Relaxed structures from a DFT study of interstitial B in ScAl7N8 (Cm)

They can include metastable forms and reference structures, such as a clean host or a free molecule. Learned potentials proposed many of the starting structures, and made any amorphous part.

A periodic cell (Al56BN64Sc8, charge -1, atomic moments summing to 1.1 μB), relaxed in r2SCAN:
129
Lattice="-10.0372 -6.3218 -0.0035 10.0372 -6.3218 0.0035 0.0141 -6.3218 10.9645" pbc="T T T"
N -2.968 -9.561 0.001
Sc -5.041 -9.458 0.012
Al 0 -9.503 0.006
Al 5.016 -6.359 0.029
N 6.978 -6.304 0.008
Sc -4.907 -3.34 0.025
N 1.958 -3.159 0.005
Al 0.008 -3.13 0.012
Al -5.432 -6.218 0.054
Al -2.487 -11.086 0.943
Al 2.524 -7.906 0.914
N 4.427 -7.882 0.947
Al 2.492 -4.782 0.923
N -0.596 -10.997 0.997
Al 2.372 -11.017 1
Al -2.408 -8.082 1.03
N -0.543 -8.083 1.031
Al -7.554 -7.912 0.963
N -5.683 -7.8 1.011
Al 7.588 -7.834 0.954
N 4.394 -4.844 0.97
N -0.55 -4.579 1.011
Al -2.435 -4.545 0.986
N -0.555 -1.623 1
N -5.883 -4.752 1.14
Al -5.015 -7.881 2.748
Al 5.018 -7.903 2.717
Al 5.019 -4.771 2.729
N -3.102 -11.087 2.755
Al -0.038 -11.053 2.779
N 1.84 -11.05 2.826
Al 4.993 -11.077 2.773
Al -10.028 -7.916 2.76
N -8.128 -7.921 2.779
N -3.114 -7.924 2.795
Al 0.04 -7.939 2.761
N 1.939 -7.931 2.76
N 6.939 -7.881 2.755
N -3.12 -4.72 2.767
Al 0.031 -4.716 2.752
N 1.931 -4.73 2.763
N 4.377 -6.335 3.531
N -0.653 -3.159 3.549
N -0.673 -9.483 3.562
N -5.669 -6.331 3.572
Al -2.462 -6.317 3.621
N -0.538 -6.323 3.645
Al 2.497 -6.332 3.631
Al -2.472 -12.652 3.66
N -0.562 -12.656 3.676
Al 2.482 -12.643 3.655
Al -7.465 -9.492 3.655
N -5.557 -9.495 3.658
Al -2.549 -9.497 3.665
Al 2.567 -9.489 3.666
N 4.476 -9.475 3.691
Al 7.498 -9.472 3.652
Al 0.024 -12.653 5.509
N 1.978 -12.656 5.513
Sc 5.005 -12.658 5.5
N -2.97 -12.65 5.474
N -7.971 -9.493 5.477
Al -5.006 -9.498 5.515
N -3.061 -9.487 5.497
Sc -0.005 -9.48 5.472
N 2.062 -9.488 5.489
Al 5.033 -9.483 5.519
N 6.981 -9.489 5.492
N -2.965 -6.322 5.458
Al 0.01 -6.324 5.495
N 1.97 -6.327 5.491
Sc 4.993 -6.33 5.474
Sc -0.005 -3.176 5.467
Al 2.556 -14.253 6.433
Al -2.476 -14.232 6.388
N -0.591 -14.153 6.446
N -0.584 -11.153 6.44
Al -7.493 -11.057 6.425
Al -2.469 -11.068 6.387
Al 2.554 -11.055 6.428
Al 7.546 -11.082 6.419
Al -2.49 -7.887 6.411
Al 2.539 -7.921 6.422
N -5.612 -10.985 6.48
N 4.433 -10.975 6.477
N -5.604 -8.015 6.484
N 4.416 -7.997 6.472
N -0.608 -7.809 6.451
N -0.608 -4.84 6.455
N -3.097 -14.257 8.173
Al 0.065 -14.239 8.198
N 1.96 -14.245 8.234
N -8.138 -11.072 8.221
Al 0.07 -11.07 8.194
N 1.963 -11.074 8.231
Al 5.03 -11.056 8.245
N 6.941 -11.053 8.231
N -3.059 -11.04 8.17
N -3.091 -7.915 8.219
Al 0.005 -7.89 8.207
N 1.901 -7.906 8.218
Al 5.028 -7.914 8.235
Al -0.003 -4.758 8.214
Al -4.975 -11.082 8.254
Al -5.002 -7.949 8.258
Al -2.399 -12.654 8.918
N -0.528 -12.652 8.915
N 4.391 -9.482 9.041
N -0.646 -6.328 9.009
Al -2.466 -15.799 9.136
N -0.554 -15.807 9.126
Al 2.522 -15.829 9.143
Al -7.527 -12.653 9.084
N -5.654 -12.671 9.096
N 4.472 -12.658 9.149
Al 7.504 -12.647 9.118
N -5.628 -9.523 9.07
Al -2.422 -9.475 9.123
N -0.508 -9.489 9.114
Al 2.503 -9.481 9.123
Al 2.537 -12.659 9.161
B -2.802 -12.728 10.943
N -3.774 -11.723 10.891
N -2.817 -9.317 10.944
Sc 0.009 -6.314 10.936
N 1.914 -15.805 10.954
Sc -0.226 -12.662 10.958
N 1.982 -12.66 10.964
N -7.952 -12.64 10.952

A periodic cell (Al56BN64Sc8, charge -3), relaxed in r2SCAN:
129
Lattice="-10.0372 -6.3218 -0.0035 10.0372 -6.3218 0.0035 0.0141 -6.3218 10.9645" pbc="T T T"
Al 0.019 -9.524 0.006
Sc -4.837 -9.228 0.034
Al 5.011 -6.281 0.024
Sc -5.027 -3.211 0.007
Al -5.447 -6.458 0.086
Al -2.433 -11.126 0.936
Al -2.399 -8.039 0.933
Al 2.475 -7.859 0.906
Al 7.553 -7.892 0.929
Al 2.527 -4.751 0.89
N 4.436 -4.762 0.939
Al 2.484 -11.061 0.96
N -0.532 -11.049 0.997
N -0.466 -8.125 1.045
Al -7.715 -7.973 0.995
N 4.4 -7.815 0.961
N -5.696 -4.852 1.023
Al -2.442 -4.664 0.969
N -0.559 -4.55 1.022
N -0.589 -1.65 0.984
N -5.97 -7.932 1.188
N -3.086 -11.088 2.74
Al -5.019 -7.894 2.739
Al 5.022 -7.877 2.718
N 6.944 -7.879 2.745
Al -5.007 -4.772 2.745
Al 0.04 -4.71 2.724
Al 5.026 -4.738 2.696
Al 0.019 -11.057 2.76
N 1.918 -11.046 2.784
N -8.227 -7.919 2.837
N -3.102 -7.94 2.776
Al 0.067 -7.94 2.75
N 1.968 -7.916 2.775
Al 9.984 -7.92 2.775
N -3.121 -4.727 2.787
N 1.948 -4.714 2.752
N 4.401 -6.309 3.534
Al 2.492 -12.655 3.642
Al -2.466 -12.636 3.645
Al -7.453 -9.475 3.643
Al -2.518 -9.492 3.632
N -0.631 -9.499 3.56
Al 7.489 -9.484 3.642
N -5.661 -6.322 3.569
Al -2.447 -6.339 3.579
N -0.517 -6.324 3.636
Al 2.519 -6.31 3.624
N -0.676 -3.171 3.551
N -0.562 -12.636 3.67
N -5.546 -9.498 3.686
Al 2.593 -9.475 3.657
N 4.496 -9.472 3.666
N -2.944 -6.317 5.442
Sc 0.016 -3.171 5.446
N -2.95 -12.637 5.458
Al 0.043 -12.635 5.498
N 1.997 -12.628 5.505
Sc 5.028 -12.628 5.486
N -7.955 -9.479 5.474
Al -4.985 -9.483 5.504
N -3.04 -9.475 5.473
Sc 0.022 -9.457 5.463
N 2.093 -9.47 5.479
Al 5.05 -9.459 5.524
N 6.99 -9.475 5.483
Al 0.018 -6.316 5.479
N 1.983 -6.317 5.486
Sc 5.014 -6.313 5.48
Al -2.447 -14.217 6.375
Al 2.579 -14.234 6.414
N -0.559 -14.146 6.408
Al -2.452 -11.052 6.371
N -0.567 -11.125 6.414
Al 7.556 -11.071 6.405
Al -7.48 -11.043 6.41
Al 2.584 -11.032 6.427
Al -2.48 -7.882 6.401
Al 2.571 -7.906 6.432
N -0.598 -7.795 6.445
N -0.597 -4.832 6.435
N -5.608 -10.964 6.46
N 4.458 -10.951 6.482
N -5.581 -7.988 6.46
N 4.448 -7.974 6.498
N -3.034 -14.239 8.139
N -3.079 -11.025 8.128
Al 0.1 -14.209 8.172
N 1.995 -14.224 8.21
N -8.13 -11.059 8.198
Al -4.982 -11.057 8.227
Al 0.098 -11.039 8.176
N 1.991 -11.026 8.217
N 6.964 -11.034 8.213
Al -4.997 -7.904 8.236
N -3.087 -7.906 8.213
Al -0.001 -7.886 8.204
N 1.901 -7.889 8.216
Al 0.013 -4.746 8.191
Al -4.935 -14.188 8.304
Al 5.049 -11.002 8.268
N -0.459 -12.621 8.834
Al -2.346 -12.629 8.936
N -5.626 -9.483 9.024
N -0.642 -6.31 8.988
Al -2.393 -15.77 9.127
N -0.475 -15.794 9.09
Al 2.523 -15.811 9.114
Al -7.518 -12.63 9.073
N -5.664 -12.593 9.085
N 4.482 -12.626 9.135
Al 7.506 -12.629 9.109
Al -2.466 -9.507 9.124
N -0.553 -9.476 9.102
Al 2.542 -9.453 9.145
N 4.418 -9.438 9.073
Al 2.526 -12.627 9.163
N -2.744 -15.976 10.928
N -7.96 -12.653 10.94
B -2.727 -12.678 10.881
Sc -0.417 -12.665 10.938
N 1.89 -9.496 10.934
Sc 0.007 -6.342 10.918
N 1.993 -15.827 10.952
N -3.888 -13.638 10.959
N 7.002 -12.664 10.965
N 1.999 -12.634 10.951
Al -0.002 -9.487 10.956
N -2.949 -9.403 10.952

A periodic cell (Al56BN64Sc8, charge -2, atomic moments summing to 0.6 μB), relaxed in r2SCAN:
129
Lattice="-10.0372 -6.3218 -0.0035 10.0372 -6.3218 0.0035 0.0141 -6.3218 10.9645" pbc="T T T"
Al 0.012 -9.532 0.012
Sc -4.852 -9.263 0.042
N 6.988 -6.355 0.01
N 1.96 -6.312 0.001
Al 5.018 -6.285 0.033
Sc -5.036 -3.202 0.012
Al -0.002 -3.155 0.001
N -2.965 -3.117 0.005
Al -5.393 -6.446 0.056
Al -2.434 -11.14 0.949
Al 2.486 -7.865 0.917
Al 7.553 -7.907 0.944
Al 2.529 -4.747 0.901
Al 2.493 -11.067 0.961
N -0.537 -11.045 1.005
Al -2.415 -8.064 1
N -0.507 -8.106 1.027
Al -7.681 -7.955 0.992
N 4.399 -7.81 0.97
N -5.674 -4.859 1.014
N 4.435 -4.765 0.95
Al -2.409 -4.648 1.016
N -0.54 -4.561 1.029
N -0.592 -1.66 0.995
N -5.917 -7.892 1.161
Al 5.023 -7.879 2.728
Al -5.006 -4.772 2.75
Al 0.047 -4.713 2.75
Al 5.028 -4.744 2.713
N -3.086 -11.092 2.751
Al 0.023 -11.058 2.764
N 1.923 -11.052 2.784
N -8.205 -7.92 2.829
Al -5.029 -7.89 2.759
N -3.108 -7.933 2.795
Al 0.051 -7.939 2.752
N 1.951 -7.919 2.772
N 6.941 -7.887 2.758
Al 9.998 -7.923 2.78
N -3.113 -4.728 2.797
N 1.948 -4.717 2.757
N 4.391 -6.314 3.538
Al -2.523 -9.498 3.646
N -0.636 -9.498 3.558
N -5.659 -6.318 3.579
Al -2.45 -6.334 3.611
N -0.523 -6.328 3.645
Al 2.51 -6.314 3.631
N -0.666 -3.171 3.562
Al 2.495 -12.654 3.652
Al -2.46 -12.643 3.653
N -0.552 -12.639 3.674
Al -7.46 -9.48 3.654
N -5.554 -9.494 3.686
Al 2.588 -9.48 3.658
N 4.494 -9.477 3.667
Al 7.496 -9.48 3.662
N -2.954 -12.638 5.465
Al 0.04 -12.635 5.505
N 1.993 -12.633 5.512
Sc 5.025 -12.629 5.5
N -7.961 -9.479 5.481
Al -4.99 -9.484 5.509
N -3.043 -9.473 5.48
Sc 0.018 -9.465 5.468
N 2.089 -9.474 5.481
Al 5.048 -9.464 5.527
N 6.99 -9.477 5.498
N -2.948 -6.32 5.46
Al 0.019 -6.322 5.492
N 1.981 -6.321 5.492
Sc 5.011 -6.316 5.481
Sc 0.009 -3.169 5.466
Al -2.452 -14.215 6.388
Al 2.568 -14.236 6.427
N -0.566 -14.139 6.428
N -0.57 -11.132 6.434
Al 7.559 -11.076 6.417
Al -7.486 -11.046 6.417
Al -2.456 -11.05 6.369
Al 2.575 -11.036 6.434
Al -2.481 -7.884 6.415
Al 2.565 -7.909 6.435
N -0.595 -4.836 6.448
N -5.613 -10.966 6.462
N 4.451 -10.951 6.492
N -5.59 -7.992 6.469
N 4.444 -7.978 6.497
N -0.598 -7.804 6.455
N -3.089 -11.003 8.126
N -3.038 -14.234 8.164
Al 0.084 -14.214 8.187
N 1.979 -14.217 8.227
Al 5.038 -14.229 8.245
N -8.125 -11.065 8.21
Al -4.993 -11.046 8.226
Al 0.083 -11.05 8.195
N 1.977 -11.037 8.23
N 6.959 -11.045 8.223
N -3.088 -7.909 8.227
Al 0.008 -7.886 8.213
N 1.912 -7.894 8.226
Al 0.016 -4.753 8.205
Al -4.947 -14.201 8.286
Al 5.046 -11.011 8.272
Al -2.393 -12.589 8.92
N -0.505 -12.633 8.886
N -5.636 -9.482 9.033
N -0.641 -6.316 9
Al -2.404 -15.795 9.13
N -0.487 -15.798 9.105
Al 2.513 -15.81 9.121
Al -7.512 -12.634 9.089
N -5.642 -12.602 9.093
N 4.478 -12.63 9.149
Al 7.51 -12.637 9.119
Al -2.463 -9.498 9.134
N -0.549 -9.479 9.118
N 4.422 -9.443 9.082
Al 2.532 -12.628 9.171
Al 2.542 -9.459 9.151
N -2.759 -15.983 10.942
N -3.806 -13.668 10.945
N -7.964 -12.652 10.947
B -2.781 -12.639 10.903
N 1.907 -9.489 10.949
Sc 0.007 -6.344 10.929
N 1.984 -15.823 10.963
Sc -0.324 -12.648 10.961

A periodic cell (Al56BN64Sc8, atomic moments summing to 0.5 μB), relaxed in r2SCAN:
129
Lattice="-10.0372 -6.3218 -0.0035 10.0372 -6.3218 0.0035 0.0141 -6.3218 10.9645" pbc="T T T"
Al 0.016 -9.486 0.008
Sc -5.03 -9.402 0.026
Al 5.026 -6.33 0.024
N 6.991 -6.31 0.008
B -3.687 -6.204 0.028
Sc -4.987 -3.285 0.029
Al 0.015 -3.146 0.007
Al -5.675 -6.317 0.074
Al -2.482 -11.06 0.935
Al 2.541 -7.891 0.926
Al 7.567 -7.879 0.94
Al 2.531 -4.76 0.931
N -0.587 -10.982 0.987
Al 2.377 -10.995 1.011
Al -7.649 -7.964 1.003
Al -2.358 -8.019 0.979
N -0.506 -8.041 1.03
N 4.44 -7.855 0.954
N 4.428 -4.814 0.961
Al -2.359 -4.602 0.973
N -0.505 -4.597 1.024
N -0.573 -1.643 0.987
N -5.83 -7.882 1.088
N -5.856 -4.761 1.107
N -3.097 -11.069 2.745
N -3.107 -7.88 2.72
Al 5.029 -7.894 2.726
N 6.943 -7.886 2.748
N -3.107 -4.752 2.721
Al 5.027 -4.752 2.73
Al -0.041 -11.041 2.777
N 1.843 -11.041 2.822
N -8.185 -7.92 2.813
Al -5.035 -7.879 2.75
Al 0.061 -7.927 2.771
N 1.959 -7.921 2.766
Al 10.003 -7.915 2.78
Al -5.039 -4.764 2.753
Al 0.058 -4.712 2.77
N 1.956 -4.721 2.766
N 4.393 -6.323 3.53
Al -2.55 -9.473 3.642
N -0.673 -9.465 3.555
Al 7.491 -9.483 3.643
N -5.677 -6.323 3.567
Al -2.45 -6.316 3.636
Al 2.515 -6.321 3.639
N -0.669 -3.17 3.552
Al -2.482 -12.639 3.657
N -0.577 -12.64 3.676
Al 2.468 -12.642 3.657
Al -7.463 -9.479 3.667
N -5.548 -9.484 3.675
Al 2.575 -9.484 3.671
N 4.49 -9.48 3.68
N -0.526 -6.319 3.653
N -2.978 -12.64 5.481
Al 0.017 -12.641 5.511
N 1.973 -12.643 5.515
Sc 4.999 -12.643 5.497
N -7.976 -9.482 5.483
Al -5.002 -9.483 5.518
N -3.056 -9.475 5.493
Sc -0.011 -9.475 5.471
N 2.061 -9.48 5.488
Al 5.035 -9.477 5.52
N 6.982 -9.483 5.495
Sc 10.026 -9.485 5.473
N -2.969 -6.318 5.457
Al 0.02 -6.318 5.504
N 1.981 -6.319 5.497
Sc 4.987 -6.32 5.479
Al -2.481 -14.218 6.401
Al 2.558 -14.241 6.429
Al -2.48 -11.063 6.401
Al 7.55 -11.077 6.417
Al -7.492 -11.042 6.424
Al 2.558 -11.044 6.428
Al -2.488 -7.88 6.414
Al 2.545 -7.918 6.425
N -0.597 -14.139 6.455
N -0.596 -11.144 6.454
N -5.609 -10.969 6.479
N 4.437 -10.964 6.483
N -5.601 -7.999 6.483
N 4.427 -7.992 6.481
N -0.607 -7.804 6.455
N -0.607 -4.833 6.456
Al -5.008 -14.215 8.246
N -3.081 -14.22 8.223
Al 0.081 -14.23 8.195
N 1.97 -14.227 8.234
N -8.146 -11.054 8.217
Al -5.004 -11.069 8.247
N -3.075 -11.063 8.228
Al 0.082 -11.056 8.194
N 1.971 -11.062 8.232
Al 5.038 -11.034 8.249
N 6.952 -11.04 8.234
N -3.085 -7.917 8.228
Al -0.003 -7.89 8.21
N 1.892 -7.906 8.217
Al -0.005 -4.746 8.213
Al -4.999 -7.931 8.251
Al -2.341 -12.647 8.938
N -0.499 -12.642 8.935
N -0.635 -6.319 9.019
Al -2.446 -15.794 9.128
N -0.537 -15.793 9.129
Al 2.517 -15.813 9.132
Al -7.559 -12.641 9.053
N -5.69 -12.642 9.076
Al 2.571 -12.644 9.145
N 4.493 -12.642 9.143
Al 7.511 -12.64 9.118
N -5.634 -9.504 9.061
Al -2.433 -9.479 9.124
N -0.525 -9.489 9.122
Al 2.51 -9.472 9.126
N 4.396 -9.462 9.053
N -2.33 -12.664 10.91
Sc 0.015 -6.313 10.945
N -2.921 -15.809 10.958
N 1.936 -15.788 10.957
N -7.913 -12.643 10.957
Sc -0.07 -12.645 10.954
N 2.051 -12.646 10.962
N 1.946 -9.498 10.959
N -2.877 -9.436 10.952

A periodic cell (Al56BN64Sc8, charge +2, atomic moments summing to 0.5 μB), relaxed in r2SCAN:
129
Lattice="-10.0372 -6.3218 -0.0035 10.0372 -6.3218 0.0035 0.0141 -6.3218 10.9645" pbc="T T T"
Al 0.037 -9.483 0.005
N 1.99 -9.483 0.006
Al -4.983 -6.324 0.011
N -3.008 -6.309 0.014
Sc -0.085 -6.253 0.026
Al 5.053 -6.321 0.014
N 7.029 -6.335 0.017
Sc -0.085 -0.069 0.026
Al 2.521 -11.091 0.934
Al -2.464 -11.044 0.942
Al -7.451 -7.874 0.928
Al -2.463 -7.921 0.942
Al 2.521 -7.875 0.934
Al 2.587 -4.77 0.931
Al -2.609 -4.693 0.949
N -0.568 -10.993 0.97
N -0.567 -7.973 0.969
Al 7.428 -7.95 0.952
N -5.586 -7.808 0.976
N 4.414 -7.789 0.98
N -5.624 -4.855 0.977
N 4.451 -4.835 0.979
N -0.619 -4.455 1.086
N -0.619 -1.866 1.086
B -0.987 -3.161 1.827
Al -4.981 -11.079 2.742
N -3.074 -11.072 2.746
Al 0.04 -11.022 2.739
N -8.059 -7.906 2.749
Al -4.981 -7.886 2.742
N -3.074 -7.893 2.747
Al 0.04 -7.943 2.739
Al 5.003 -7.868 2.746
Al -5.034 -4.776 2.743
Al 0.148 -14.108 2.817
N 1.941 -11.05 2.754
N 1.941 -7.915 2.754
N 6.907 -7.855 2.769
Al 0.147 -4.857 2.817
N -3.131 -4.788 2.765
N 1.978 -4.737 2.753
N -0.651 -3.161 3.326
N -0.629 -9.483 3.535
N -5.643 -6.334 3.548
Al -2.514 -9.483 3.638
Al 7.391 -9.483 3.604
N 4.394 -6.309 3.551
Al -2.461 -12.628 3.659
N -0.527 -12.621 3.666
Al 2.535 -12.622 3.656
Al -7.429 -9.483 3.666
N -5.533 -9.483 3.655
Al 2.58 -9.483 3.657
N 4.5 -9.483 3.657
Al -2.461 -6.338 3.659
N -0.527 -6.345 3.666
Al 2.535 -6.343 3.656
Sc 9.961 -9.483 5.41
Sc -5.019 -12.637 5.482
N -2.944 -12.64 5.476
Al 0.044 -12.634 5.526
N 1.984 -12.64 5.493
N -8.036 -9.483 5.455
Al -4.977 -9.483 5.507
N -3.027 -9.483 5.49
Sc -0.004 -9.482 5.475
N 2.068 -9.483 5.476
Al 5.05 -9.483 5.511
N 7.034 -9.483 5.477
Sc -5.019 -6.329 5.482
N -2.945 -6.325 5.476
Al 0.044 -6.331 5.526
N 1.984 -6.326 5.492
Al -2.466 -14.202 6.421
Al 2.535 -14.244 6.418
N -0.572 -14.15 6.45
Al -2.468 -11.075 6.42
Al 7.571 -11.085 6.424
Al -7.502 -11.044 6.415
Al 2.562 -11.047 6.42
Al -2.468 -7.891 6.42
Al 2.562 -7.918 6.42
N -0.572 -4.815 6.449
N -0.583 -11.157 6.467
N -5.618 -10.964 6.455
N 4.445 -10.97 6.465
N -5.618 -8.002 6.454
N 4.445 -7.995 6.465
N -0.584 -7.808 6.467
Al -4.976 -14.236 8.22
N -3.066 -14.235 8.23
Al 0.036 -14.212 8.228
N 1.934 -14.204 8.229
Al -10.002 -11.076 8.224
N -8.104 -11.084 8.226
N -3.084 -11.054 8.223
Al 0.045 -11.092 8.207
N 1.946 -11.072 8.231
Al 5.061 -11.051 8.223
N 6.971 -11.052 8.233
Al -5 -11.045 8.214
Al -5 -7.921 8.214
N -3.085 -7.912 8.223
Al 0.045 -7.874 8.207
N 1.946 -7.894 8.231
N -0.612 -12.639 9.044
N -5.663 -9.483 8.995
N 4.424 -9.483 9.017
N -0.612 -6.327 9.045
Al -2.427 -15.805 9.129
N -0.515 -15.805 9.135
Al 2.496 -15.805 9.1
Al -7.468 -12.644 9.133
N -5.543 -12.645 9.142
Al -2.507 -12.639 9.105
Al 2.57 -12.644 9.137
N 4.494 -12.643 9.145
Al 7.53 -12.649 9.108
Al -2.474 -9.483 9.114
N -0.531 -9.483 9.119
Al 2.56 -9.483 9.08
Al 0.183 -9.483 10.827
Sc 4.927 -15.805 10.939
N -3.032 -9.483 10.915
N -2.923 -15.804 10.957
N -8.028 -12.664 10.96
N 2.01 -12.623 10.964
N 2.043 -9.483 10.959
Sc 5.045 -9.483 10.95

A periodic cell (Al28BN32Sc4, charge -1, atomic moments summing to 1 μB), relaxed in r2SCAN:
65
Lattice="-5.0116 6.3218 5.4805 5.0116 6.3218 -5.4805 -5.0257 6.3218 -5.484" pbc="T T T"
Al 0.046 11.067 -8.279
N -0.527 9.47 -7.547
Al -2.413 9.477 -7.425
Al 2.437 9.469 -7.383
Al -2.401 12.627 -7.313
N -0.501 12.631 -7.322
B -3.629 9.613 -5.596
N -2.868 6.332 -5.468
Sc -4.966 6.433 -5.47
Sc -0.112 9.462 -5.497
N 2.07 9.469 -5.497
Sc -4.919 12.45 -5.463
N -2.82 12.643 -5.478
Al -4.968 15.778 -5.47
N -3.018 15.8 -5.46
N -2.231 9.443 -5.414
N -5.552 14.232 -4.571
N -5.556 17.319 -4.57
Al -2.277 7.8 -4.479
Al 2.375 7.849 -4.498
Al -2.298 11.138 -4.49
Al -2.434 14.22 -4.546
N -0.396 7.711 -4.427
N -5.824 7.917 -4.415
N -5.864 11.022 -4.396
N -0.409 11.219 -4.438
N -3.091 4.758 -2.764
N 1.988 4.756 -2.78
Al -4.99 7.917 -2.764
N -3.052 7.895 -2.751
Al -5.001 11.021 -2.762
Al -4.969 14.189 -2.799
N -3.094 14.184 -2.767
Al 0.04 4.699 -2.706
N -3.056 11.045 -2.746
Al 0.053 11.09 -2.658
Al 0.064 7.84 -2.65
N 1.934 7.875 -2.644
N -0.723 3.141 -1.929
N -0.611 6.268 -1.888
N -5.61 9.467 -1.924
N -0.621 12.665 -1.905
Al -2.496 6.298 -1.829
Al -7.5 9.474 -1.825
Al -2.423 9.468 -1.849
N -0.522 9.466 -1.828
Al -7.425 12.644 -1.822
N -5.521 12.629 -1.826
Al -2.502 12.642 -1.839
Al -0.563 3.156 0.037
N -3.07 6.35 -0.019
Al -4.972 6.362 0.008
Sc -4.963 9.473 0.005
N -2.891 9.465 -0.017
Al -4.951 12.579 0.015
N -3.047 12.593 -0.02
Al -2.409 7.876 0.898
Al -7.451 11.062 0.935
Al -2.41 11.051 0.893
Al -2.661 4.775 0.987
N -5.572 7.829 0.992
N -5.576 11.119 0.993
N -3.033 7.876 2.721
N -3.092 4.752 2.847
Al -4.979 7.912 2.766

A periodic cell (Al56BN64Sc8, charge -1, atomic moments summing to 1 μB), relaxed in r2SCAN:
129
Lattice="-10.0372 -6.3218 -0.0035 10.0372 -6.3218 0.0035 0.0141 -6.3218 10.9645" pbc="T T T"
Al 0.01 -9.481 0.026
N 1.967 -9.483 0.027
Sc 4.987 -9.484 0.01
N -7.982 -6.321 -0.001
Al -5.01 -6.324 0.035
N -3.066 -6.313 0.007
N 2.057 -6.321 0.002
Al 5.027 -6.317 0.035
N 6.973 -6.317 0.017
Al 0.009 -3.157 0.024
N 1.97 -3.158 0.017
Sc 4.982 -3.159 0.003
Al -2.488 -11.049 0.931
Al -7.499 -7.882 0.947
Al -2.481 -7.902 0.918
Al 2.543 -7.885 0.948
Al 7.533 -7.912 0.938
Al 2.537 -4.758 0.946
Al -2.504 -4.721 0.933
Al 2.543 -11.08 0.951
N -0.603 -10.975 0.971
N -0.596 -7.982 0.963
N -5.618 -7.806 0.997
N 4.424 -7.806 0.999
N -5.615 -4.838 1
N 4.417 -4.836 0.994
N -0.626 -4.641 0.97
N -0.626 -1.673 0.973
N -3.095 -11.066 2.734
Al 0.045 -11.052 2.725
N -8.178 -7.886 2.728
N -3.076 -7.874 2.712
Al 0.049 -7.908 2.719
N 1.947 -7.906 2.75
Al 10.007 -7.901 2.734
N 1.859 -4.755 2.726
Al -0.028 -4.733 2.727
N 1.945 -11.063 2.753
Al -5.022 -11.044 2.77
Al -5.005 -7.926 2.78
Al 5.021 -7.873 2.767
N 6.934 -7.877 2.757
Al -5.014 -4.775 2.769
N -3.101 -4.753 2.75
N -5.771 -9.488 3.549
N -0.554 -9.477 3.459
N -0.657 -3.158 3.529
Al 2.499 -12.655 3.647
N -0.558 -12.632 3.649
Al -7.606 -9.483 3.569
Al -2.437 -9.47 3.554
Al 7.491 -9.477 3.636
N -5.652 -6.347 3.574
Al -2.448 -6.325 3.644
N -0.54 -6.325 3.642
Al 2.489 -6.312 3.64
N 4.375 -6.303 3.565
Al -2.466 -12.621 3.654
Al 2.548 -9.485 3.67
N 4.476 -9.483 3.66
B -3.641 -9.328 5.358
Al 0.021 -12.657 5.492
Sc -5.025 -12.555 5.5
N -2.93 -12.632 5.49
N 1.926 -12.638 5.47
N -7.971 -9.483 5.468
Al -5.579 -9.475 5.519
Sc -0.116 -9.486 5.493
N 2.044 -9.488 5.485
Al 5.022 -9.495 5.508
N 6.991 -9.471 5.493
Sc 10.014 -9.475 5.465
Sc -4.966 -6.471 5.5
N -2.875 -6.289 5.482
Al 0.019 -6.298 5.493
N 1.938 -6.328 5.473
N -2.251 -9.499 5.561
Al -2.484 -14.211 6.42
Al 2.543 -11.06 6.403
N 4.447 -11.028 6.432
Al 7.566 -11.049 6.425
N 4.431 -7.973 6.444
Al 2.527 -7.919 6.41
Al 2.385 -14.176 6.476
N -0.592 -14.147 6.474
N -0.475 -11.237 6.527
Al -7.637 -11.106 6.468
Al -2.341 -11.144 6.482
Al -2.346 -7.806 6.475
N -0.473 -7.727 6.523
N -0.577 -4.8 6.476
N -5.818 -11.032 6.554
N -5.853 -7.933 6.575
N -3.093 -14.23 8.231
Al 5.033 -11.061 8.206
Al -5.02 -11.032 8.216
N -3.097 -11.044 8.223
N 6.948 -11.047 8.235
Al -5.021 -7.936 8.216
N -3.093 -7.907 8.228
Al 5.03 -7.911 8.212
Al -0.034 -14.203 8.258
N 1.85 -14.206 8.296
N -8.175 -11.08 8.286
Al 0.076 -11.096 8.257
N 1.974 -11.085 8.253
Al 10.012 -11.076 8.261
Al 0.071 -7.867 8.258
N 1.969 -7.882 8.255
N -0.662 -12.632 9.047
N -5.67 -9.485 9.044
N 4.403 -9.486 9.015
N -0.656 -6.324 9.047
Al -2.475 -15.801 9.14
Al 2.477 -15.803 9.132
Al 2.587 -12.653 9.149
Al -7.454 -12.635 9.147
Al -2.541 -12.633 9.127
Al 7.5 -12.642 9.134
Al -2.441 -9.476 9.12
N -0.515 -9.481 9.138
Al 2.524 -9.483 9.124
N -0.569 -15.802 9.158
N 4.499 -12.651 9.156
N -5.542 -12.639 9.152
N -2.968 -9.477 10.945
N -2.97 -15.8 10.96
Sc 0 -12.633 10.958
Sc 10.034 -12.645 10.966
